Orthorhombic Ti5Al6 from first principles

Ti5Al6 was modelled from Ti5B6 (Cmmm; itself a constructed crystal) by replacing B by Al.

How was it computed?
The geometry is from r2SCAN (VASP, 520 eV cutoff) under symmetry constraints. Values from PBEsol (VASP) and the machine-learned potential MACE-MPA-0 follow a separate relaxation.

Computing times, on virtual CPUs of a shared Intel Xeon server
Method | k-points | One run
r2SCAN (VASP) | 9×8×9 | 4.4 min on 6 CPUs
PBEsol (VASP) | 9×8×9 | 6.1 min on 2 CPUs
MACE-MPA-0 | n/a | under 1 s on 1 CPU
One run is the wall time to compute the 11-atom cell from scratch, at fixed geometry with those k-points, plus any analysis of its bands, orbitals and charges, which differs between methods.

The cell's proportions changed by 52% as it relaxed. The density of states is a broadened average over interpolated bands, and can be 20% or more from the value at the Fermi level itself.

What does the calculation predict?
Property | r2SCAN | PBEsol | MACE-MPA-0
Formation energy (eV/atom) | −0.398 | −0.351 | −0.352
Volume per atom (Å³) | 16.24 | 16.03 | 16.08
Bulk modulus (GPa) | n/a | n/a | 128
Density of states within 0.4 eV of E_F (states/eV per atom) | 0.66 | 0.74 | n/a

It has no band gap in r2SCAN, and the states at the Fermi level are mainly Ti d.

What is known of its stability?
At 0 K, MACE-MPA-0 finds no imaginary vibration in a supercell of 44 atoms.

Where are the atoms?
data_Ti5Al6
_symmetry_space_group_name_H-M 'Cmmm'
_symmetry_Int_Tables_number 65
_cell_length_a 4.218
_cell_length_b 28.411
_cell_length_c 2.98
_cell_angle_alpha 90
_cell_angle_beta 90
_cell_angle_gamma 90
loop_
_atom_site_label
_atom_site_fract_x
_atom_site_fract_y
_atom_site_fract_z
Al1 0 0.2764 0
Al2 0 0.0932 0.5
Al3 0 0.4562 0.5
Ti1 0 0 0
Ti2 0 0.3718 0
Ti3 0 0.1889 0.5